Relaxed crystal structures

ScAu3 (Pmmn), relaxed in r2SCAN:
{"group": "Pmmn", "origin": 2, "cell": {"a": 4.861, "b": 5.894, "c": 5.01}, "sites": [["Sc", "2a", 0.25, 0.25, 0.1549], ["Au", "2b", 0.25, 0.75, 0.1563], ["Au", "4e", 0.25, 0.5022, 0.6618]]}

AcAu3 (P63/mmc), relaxed in r2SCAN:
{"group": "P6_3/mmc", "cell": {"a": 6.931, "c": 4.676}, "sites": [["Ac", "2c", "1/3", "2/3", 0.25], ["Au", "6h", 0.8548, 0.7096, 0.25]]}

Au3Al (Pmmn), relaxed in r2SCAN:
{"group": "Pmmn", "origin": 2, "cell": {"a": 4.518, "b": 5.757, "c": 5.16}, "sites": [["Au", "2a", 0.25, 0.25, 0.1316], ["Au", "4e", 0.25, 0.0011, 0.6639], ["Al", "2b", 0.25, 0.75, 0.1904]]}
